Relaxed structures from a DFT study of the As vacancy at the As core of the 30° Shockley partial in GaAs (F-43m)

They can include metastable forms and reference structures, such as a clean host or a free molecule. Learned potentials proposed many of the starting structures, and made any amorphous part.

The defect in the dipole's cell (As287Ga288, charge +1), relaxed in r2SCAN:
575
Lattice="21.4436 -19.6645 0.9696 20.3312 19.6645 -0.8532 0 0 16.0337" pbc="T T T"
As 12.498 9.408 -0.362
Ga 28.728 10.229 -0.287
As 17.196 6.13 -0.188
As 24.155 6.121 -0.153
Ga 19.52 6.939 -0.152
Ga 26.462 6.936 -0.205
As 19.492 9.393 -0.163
As 26.431 9.392 -0.209
Ga 14.833 10.216 -0.235
Ga 21.81 10.206 -0.157
As 14.857 12.675 -0.204
Ga 24.126 13.478 -0.154
Ga 24.222 3.668 -0.1
As 21.814 12.663 -0.119
Ga 17.189 13.485 -0.128
As 24.165 15.938 -0.066
As 17.252 15.94 -0.04
Ga 19.582 16.772 -0.01
Ga 26.862 -2.862 0.233
Ga 12.985 -2.904 0.277
As 10.669 -3.687 0.396
As 31.644 -3.589 0.394
Ga 10.687 -6.185 0.453
Ga 31.624 -6.07 0.494
As 8.384 -6.989 0.593
Ga 6.144 -2.929 0.696
Ga 33.999 -2.811 0.864
As 6.42 -0.461 0.869
Ga 4.069 0.418 0.977
As 41.214 -0.43 1.122
Ga 38.926 0.411 1.174
As 4.248 2.875 1.206
As 34.163 -0.369 1.285
Ga 6.591 3.693 1.253
As 6.644 6.145 1.375
Ga 34.489 3.742 1.508
As 34.527 6.186 1.537
Ga 8.986 6.928 1.548
Ga 11.331 10.253 1.615
As 11.368 2.818 1.671
As 32.19 2.991 1.675
As 13.677 6.122 1.718
Ga 29.909 6.993 1.671
As 29.889 9.438 1.694
Ga 13.751 3.667 1.789
Ga 27.681 3.674 1.849
As 27.623 6.133 1.79
Ga 16.018 6.935 1.803
As 15.998 9.393 1.784
As 22.96 9.383 1.845
Ga 18.327 10.207 1.839
Ga 25.271 10.186 1.807
As 25.247 12.642 1.845
As 18.432 2.853 1.901
As 25.384 2.852 1.907
Ga 20.749 3.666 1.915
As 20.68 6.118 1.86
Ga 22.994 6.929 1.852
As 18.342 12.664 1.877
Ga 20.663 13.483 1.896
As 23.22 -0.425 2.04
As 30.043 -0.413 1.952
Ga 18.559 0.405 2.044
Ga 25.521 0.398 2.004
Ga 12.025 0.523 2.04
As 20.718 15.941 1.983
Ga 23.034 16.775 1.964
As 16.244 -0.419 2.066
As 18.731 -16.791 2.214
Ga 21.043 -15.96 2.183
As 21.045 -3.69 2.18
Ga 16.415 -2.87 2.194
Ga 23.359 -2.875 2.185
As 21.107 -13.506 2.255
Ga 16.498 -12.674 2.312
Ga 23.424 -12.686 2.266
As 16.504 -10.223 2.331
As 23.45 -10.231 2.29
Ga 18.813 -9.411 2.288
Ga 25.775 -9.418 2.333
As 18.793 -6.958 2.265
As 25.769 -6.962 2.303
Ga 14.157 -6.17 2.336
Ga 21.105 -6.143 2.251
As 14.119 -3.712 2.275
As 28.053 -3.684 2.28
Ga 30.373 -2.825 2.319
Ga 11.865 -9.42 2.447
Ga 28.094 -6.139 2.375
Ga 32.169 0.651 2.377
As 30.453 -10.262 2.483
As 11.841 -6.956 2.458
As 32.794 -6.937 2.535
Ga 9.541 -3.401 2.504
Ga 7.222 -6.25 2.631
As 7.196 -3.772 2.71
Ga 35.136 -6.152 2.758
As 35.191 -3.695 2.846
Ga 37.546 -2.894 2.943
As 2.89 -0.424 2.965
Ga 0.58 0.417 3.027
Ga 7.103 0.542 2.985
As 37.787 -0.441 3.157
Ga 35.504 0.361 3.251
As 7.783 2.856 3.296
As 35.617 2.85 3.461
As 10.155 6.066 3.597
Ga 33.375 6.995 3.553
As 12.493 9.399 3.648
Ga 10.196 3.585 3.661
Ga 31.084 3.844 3.689
As 31.049 6.261 3.679
Ga 12.49 6.926 3.704
Ga 28.735 10.204 3.725
As 14.922 2.847 3.84
As 28.842 2.857 3.84
As 17.188 6.119 3.824
Ga 26.465 6.937 3.801
As 19.488 9.386 3.845
As 26.43 9.39 3.803
Ga 14.827 10.215 3.777
As 14.848 12.678 3.806
As 21.917 2.848 3.928
Ga 17.259 3.667 3.887
Ga 24.222 3.663 3.905
As 24.159 6.118 3.854
Ga 19.514 6.931 3.857
Ga 21.805 10.199 3.854
As 21.808 12.656 3.892
Ga 17.18 13.485 3.884
Ga 24.118 13.468 3.874
As 19.754 -0.422 4.04
Ga 22.055 0.398 4.029
Ga 28.914 0.376 3.976
As 17.237 15.941 3.979
As 24.149 15.929 3.951
Ga 19.566 16.774 4.001
As 26.63 -0.427 4.05
Ga 15.055 0.403 4.053
As 22.194 -16.787 4.178
Ga 17.578 -15.968 4.234
Ga 24.521 -15.96 4.19
As 17.576 -3.694 4.198
As 24.534 -3.698 4.212
Ga 19.88 -2.873 4.171
Ga 26.851 -2.871 4.248
As 12.677 -0.46 4.179
As 17.64 -13.51 4.299
As 24.587 -13.506 4.271
Ga 19.949 -12.688 4.266
Ga 26.915 -12.687 4.338
As 19.967 -10.232 4.289
Ga 15.348 -9.419 4.344
Ga 22.283 -9.415 4.289
As 15.327 -6.968 4.326
As 22.269 -6.962 4.265
Ga 24.589 -6.15 4.291
Ga 17.633 -6.147 4.266
Ga 12.967 -2.915 4.271
As 13.042 -10.228 4.42
As 26.951 -10.228 4.352
As 29.299 -6.938 4.406
As 31.659 -3.588 4.398
Ga 29.285 -9.411 4.459
Ga 10.684 -6.206 4.504
Ga 31.629 -6.07 4.499
As 8.383 -7.009 4.621
As 10.669 -3.702 4.578
Ga 6.123 -2.933 4.786
Ga 34.038 -2.849 4.856
Ga 32.251 0.647 4.86
As 6.305 -0.466 4.995
Ga 3.988 0.425 5.011
As 41.175 -0.425 5.127
Ga 38.877 0.411 5.202
As 4.231 2.876 5.229
As 34.372 -0.435 5.279
Ga 6.576 3.692 5.313
As 6.639 6.146 5.381
Ga 34.509 3.749 5.48
As 34.533 6.189 5.534
As 32.227 2.971 5.637
Ga 8.983 6.929 5.568
Ga 11.328 10.254 5.625
As 11.391 2.785 5.738
As 13.678 6.111 5.735
Ga 29.903 6.994 5.713
As 29.89 9.432 5.72
Ga 13.735 3.652 5.82
Ga 27.672 3.675 5.827
As 27.618 6.131 5.8
Ga 16.013 6.934 5.813
As 15.997 9.39 5.791
Ga 18.325 10.202 5.847
Ga 25.267 10.185 5.82
As 30.24 -0.356 5.946
As 25.377 2.849 5.916
As 18.439 2.853 5.908
Ga 20.753 3.665 5.921
As 20.682 6.117 5.867
Ga 22.995 6.926 5.858
As 22.958 9.379 5.854
As 25.252 12.636 5.862
As 18.339 12.658 5.883
Ga 20.657 13.479 5.906
As 16.29 -0.43 6.033
Ga 18.59 0.405 6.017
Ga 25.485 0.396 6.038
As 20.704 15.935 5.988
Ga 23.014 16.771 5.982
As 23.195 -0.429 6.058
As 18.719 -16.79 6.224
Ga 21.034 -15.959 6.193
As 21.043 -3.692 6.189
Ga 16.417 -2.882 6.193
Ga 23.354 -2.878 6.194
As 21.102 -13.504 6.264
Ga 16.503 -12.673 6.315
Ga 23.421 -12.683 6.275
As 16.505 -10.223 6.339
As 23.451 -10.227 6.297
Ga 18.813 -9.41 6.295
Ga 25.776 -9.412 6.345
As 18.79 -6.958 6.274
As 25.776 -6.953 6.312
Ga 14.17 -6.173 6.335
Ga 21.102 -6.144 6.26
As 14.124 -3.717 6.272
As 28.075 -3.664 6.285
Ga 30.401 -2.788 6.317
Ga 11.582 0.384 6.277
Ga 11.88 -9.469 6.442
Ga 28.105 -6.125 6.382
As 30.45 -10.262 6.49
As 11.88 -7.028 6.451
As 32.79 -6.936 6.545
Ga 7.222 -6.232 6.653
Ga 9.492 -3.003 6.675
Ga 35.13 -6.151 6.777
As 7.21 -3.789 6.755
As 35.174 -3.692 6.879
Ga 37.523 -2.879 6.96
As 2.826 -0.427 6.981
Ga 0.547 0.422 7.022
Ga 7.34 0.454 7.065
As 37.703 -0.419 7.198
As 9.501 -0.616 7.305
Ga 35.408 0.444 7.333
As 7.754 2.867 7.325
As 35.596 2.903 7.481
As 10.155 6.085 7.61
Ga 33.376 6.971 7.563
Ga 10.149 3.611 7.656
Ga 31.085 3.718 7.676
As 31.071 6.17 7.679
Ga 12.491 6.936 7.711
As 12.494 9.406 7.656
Ga 28.723 10.213 7.737
As 14.955 2.85 7.847
As 28.812 2.877 7.839
As 17.199 6.13 7.831
Ga 26.459 6.927 7.812
As 26.427 9.379 7.812
Ga 14.83 10.214 7.784
As 14.852 12.672 7.812
Ga 28.998 0.433 7.911
As 21.918 2.847 7.938
Ga 17.27 3.68 7.894
Ga 24.222 3.664 7.915
As 24.153 6.116 7.864
Ga 19.52 6.938 7.865
As 19.489 9.39 7.855
Ga 21.805 10.201 7.863
As 21.803 12.656 7.902
Ga 17.182 13.483 7.889
Ga 24.111 13.472 7.881
As 26.696 -0.415 8.029
Ga 15.21 0.411 8.044
Ga 22.036 0.395 8.043
As 17.24 15.938 7.976
As 24.132 15.926 7.964
Ga 19.564 16.773 8.009
As 12.964 -0.467 8.122
As 19.738 -0.422 8.05
As 22.182 -16.784 8.186
Ga 17.575 -15.96 8.249
Ga 24.507 -15.951 8.209
As 17.573 -3.695 8.206
As 24.54 -3.689 8.219
Ga 19.875 -2.872 8.179
Ga 26.86 -2.863 8.249
As 17.636 -13.503 8.31
As 24.582 -13.498 8.279
Ga 19.946 -12.684 8.276
As 19.966 -10.228 8.298
Ga 22.283 -9.411 8.297
As 15.324 -6.973 8.337
As 22.27 -6.957 8.273
Ga 17.628 -6.149 8.276
Ga 24.591 -6.143 8.298
Ga 12.985 -2.927 8.29
Ga 26.916 -12.695 8.355
As 13.04 -10.249 8.438
As 26.95 -10.232 8.363
Ga 15.343 -9.425 8.353
As 29.295 -6.938 8.416
As 31.644 -3.587 8.41
Ga 29.282 -9.41 8.468
Ga 10.727 -6.316 8.487
Ga 31.624 -6.068 8.51
As 10.758 -3.907 8.501
As 8.391 -7.015 8.627
Ga 6.091 -2.896 8.781
Ga 34.001 -2.809 8.88
As 6.138 -0.43 8.97
Ga 3.899 0.443 9.028
As 41.184 -0.428 9.131
Ga 38.905 0.412 9.184
As 4.215 2.885 9.241
As 34.17 -0.367 9.302
Ga 6.577 3.681 9.33
As 6.637 6.139 9.402
Ga 34.488 3.744 9.528
As 34.525 6.188 9.56
Ga 8.979 6.936 9.578
Ga 11.328 10.257 9.633
As 11.434 2.803 9.7
As 32.19 2.99 9.694
As 13.694 6.131 9.735
Ga 29.908 6.984 9.689
As 29.894 9.423 9.712
Ga 13.75 3.676 9.81
As 27.621 6.126 9.808
Ga 16.023 6.947 9.82
As 16.002 9.401 9.801
Ga 25.272 10.196 9.824
As 9.583 -0.632 9.858
As 25.381 2.849 9.925
As 18.446 2.856 9.917
Ga 20.756 3.671 9.93
Ga 27.679 3.67 9.866
As 20.686 6.122 9.876
Ga 22.998 6.932 9.869
As 22.964 9.385 9.861
Ga 18.328 10.211 9.856
As 25.266 12.647 9.86
As 18.336 12.666 9.894
Ga 20.654 13.482 9.915
As 30.044 -0.412 9.97
Ga 25.517 0.396 10.021
As 20.694 15.937 10.001
Ga 23.001 16.775 9.987
As 16.328 -0.423 10.072
As 23.214 -0.424 10.057
Ga 11.782 0.384 10.074
Ga 18.61 0.408 10.053
As 18.72 -16.79 10.231
Ga 21.028 -15.955 10.202
As 21.042 -3.689 10.198
Ga 16.426 -2.876 10.208
Ga 23.355 -2.875 10.202
As 21.1 -13.501 10.272
Ga 16.497 -12.673 10.331
Ga 23.418 -12.68 10.286
As 23.447 -10.226 10.306
Ga 18.81 -9.409 10.307
As 18.789 -6.956 10.285
As 25.767 -6.959 10.321
Ga 14.169 -6.174 10.35
Ga 21.101 -6.142 10.269
As 14.14 -3.721 10.291
As 28.052 -3.682 10.297
Ga 30.373 -2.824 10.336
As 16.501 -10.222 10.352
Ga 25.772 -9.415 10.353
Ga 28.093 -6.137 10.392
Ga 32.173 0.65 10.395
As 30.449 -10.256 10.5
Ga 11.886 -9.478 10.468
As 11.887 -7.047 10.479
Ga 9.575 -3.029 10.453
As 32.793 -6.934 10.551
Ga 7.233 -6.196 10.647
As 7.255 -3.752 10.718
Ga 35.135 -6.15 10.776
As 35.19 -3.693 10.864
Ga 7.49 0.37 10.908
Ga 37.544 -2.891 10.963
As 2.776 -0.426 11.003
Ga 0.509 0.424 11.057
As 37.791 -0.439 11.183
Ga 35.508 0.362 11.275
As 7.807 2.807 11.307
As 35.615 2.852 11.483
Ga 10.178 3.593 11.625
As 10.167 6.076 11.604
Ga 33.376 6.993 11.587
Ga 31.084 3.843 11.708
As 31.05 6.259 11.699
Ga 12.495 6.939 11.709
As 12.497 9.41 11.663
Ga 28.734 10.214 11.734
As 14.951 2.858 11.846
As 17.201 6.131 11.838
Ga 26.465 6.939 11.818
As 26.432 9.391 11.816
Ga 14.831 10.223 11.792
As 14.849 12.684 11.824
As 21.918 2.85 11.947
As 28.842 2.857 11.858
Ga 17.268 3.68 11.899
Ga 24.221 3.665 11.924
As 24.16 6.119 11.871
Ga 19.521 6.94 11.872
As 19.494 9.393 11.861
Ga 21.81 10.206 11.869
As 21.813 12.661 11.905
Ga 17.181 13.489 11.903
Ga 24.122 13.48 11.875
As 24.162 15.935 11.949
Ga 15.147 0.413 12.037
Ga 28.913 0.376 11.994
As 17.236 15.944 12
Ga 19.563 16.776 12.025
As 12.879 -0.437 12.114
As 19.761 -0.419 12.071
As 26.626 -0.426 12.069
Ga 22.059 0.399 12.054
As 22.172 -16.782 12.197
Ga 24.499 -15.946 12.214
As 17.576 -3.691 12.223
As 24.531 -3.695 12.231
Ga 19.879 -2.87 12.193
Ga 17.574 -15.967 12.255
As 17.638 -13.508 12.319
As 24.579 -13.494 12.29
Ga 19.947 -12.686 12.287
As 19.964 -10.23 12.309
Ga 22.28 -9.413 12.308
As 22.266 -6.959 12.284
Ga 17.63 -6.143 12.29
Ga 24.586 -6.148 12.309
Ga 12.959 -2.892 12.27
Ga 26.849 -2.87 12.266
Ga 26.913 -12.687 12.361
As 26.95 -10.226 12.372
Ga 15.346 -9.413 12.368
As 15.325 -6.963 12.354
As 29.298 -6.935 12.424
As 31.659 -3.586 12.416
As 13.043 -10.231 12.467
Ga 29.283 -9.406 12.476
Ga 10.709 -6.215 12.464
Ga 31.629 -6.068 12.517
As 10.702 -3.782 12.465
As 8.399 -7.006 12.618
Ga 6.126 -2.875 12.746
Ga 34.038 -2.848 12.875
As 6.255 -0.417 12.904
Ga 32.253 0.645 12.88
Ga 3.989 0.425 12.971
As 41.171 -0.425 13.18
Ga 38.876 0.41 13.241
As 4.231 2.875 13.227
As 34.375 -0.435 13.3
Ga 6.593 3.659 13.287
As 6.646 6.125 13.391
Ga 34.509 3.749 13.505
As 34.534 6.19 13.565
Ga 8.984 6.93 13.566
Ga 11.329 10.255 13.639
As 9.457 -0.558 13.714
As 11.433 2.811 13.693
As 32.227 2.971 13.657
As 13.695 6.133 13.739
Ga 29.904 7.002 13.729
As 29.889 9.443 13.733
Ga 13.744 3.679 13.806
Ga 27.672 3.679 13.845
As 27.619 6.136 13.816
Ga 16.023 6.948 13.824
As 16.006 9.403 13.806
Ga 25.273 10.198 13.83
As 18.44 2.857 13.925
As 25.377 2.852 13.934
Ga 20.753 3.67 13.94
As 20.685 6.122 13.884
Ga 22.998 6.933 13.875
As 22.965 9.386 13.868
Ga 18.332 10.211 13.862
As 18.347 12.666 13.9
As 25.266 12.651 13.862
Ga 20.666 13.486 13.919
As 30.24 -0.355 13.964
Ga 11.617 0.377 14.047
As 20.723 15.942 14.004
Ga 23.04 16.774 13.978
As 16.299 -0.421 14.061
As 23.192 -0.426 14.085
Ga 18.595 0.409 14.057
Ga 25.484 0.398 14.06
As 18.715 -16.79 14.245
Ga 21.028 -15.959 14.214
As 21.041 -3.69 14.212
Ga 16.41 -2.872 14.216
Ga 23.353 -2.876 14.215
As 21.101 -13.504 14.284
Ga 16.503 -12.67 14.338
Ga 23.42 -12.68 14.296
As 23.45 -10.225 14.317
Ga 18.812 -9.408 14.318
As 18.788 -6.955 14.297
As 25.776 -6.952 14.329
Ga 21.1 -6.142 14.281
As 14.111 -3.699 14.287
As 28.075 -3.663 14.303
Ga 30.401 -2.788 14.335
As 16.504 -10.22 14.362
Ga 25.776 -9.409 14.362
Ga 14.16 -6.153 14.359
Ga 28.104 -6.124 14.4
Ga 9.504 -2.852 14.418
As 30.451 -10.26 14.504
Ga 11.871 -9.43 14.481
As 11.858 -6.978 14.474
As 32.791 -6.935 14.562
Ga 7.235 -6.2 14.634
As 7.256 -3.758 14.698
Ga 35.131 -6.149 14.795
As 35.175 -3.691 14.899
Ga 7.594 0.405 14.889
Ga 37.525 -2.881 14.982
As 2.898 -0.426 14.995
Ga 0.599 0.417 15.062
As 37.705 -0.422 15.231
As 7.781 2.838 15.311
Ga 35.409 0.441 15.358
As 35.6 2.899 15.501
Ga 10.139 3.617 15.572
As 10.165 6.088 15.612
Ga 33.371 6.988 15.587
Ga 31.085 3.724 15.693
As 31.07 6.178 15.696
Ga 12.496 6.938 15.711
Ga 28.999 0.436 15.928
As 14.94 2.856 15.85
As 28.814 2.881 15.856
Ga 17.264 3.679 15.909
As 26.699 -0.414 16.046
Ga 15.152 0.415 16.045
As 21.916 2.849 15.957
As 12.847 -0.456 16.06
As 19.727 -0.419 16.089
Ga 22.03 0.397 16.073
As 22.195 -16.786 16.2
Ga 24.521 -15.957 16.204
As 17.565 -3.69 16.229
As 24.542 -3.689 16.237
Ga 19.871 -2.87 16.201
Ga 17.578 -15.962 16.269
As 17.639 -13.505 16.329
As 24.589 -13.504 16.296
Ga 19.948 -12.685 16.295
As 19.969 -10.23 16.316
Ga 22.285 -9.412 16.316
As 22.273 -6.958 16.291
Ga 17.624 -6.144 16.299
Ga 24.593 -6.143 16.316
Ga 26.922 -12.698 16.353
As 26.953 -10.235 16.376
Ga 15.34 -9.416 16.374
As 15.315 -6.962 16.357
As 29.296 -6.941 16.433
As 13.031 -10.224 16.466
Ga 29.285 -9.414 16.482
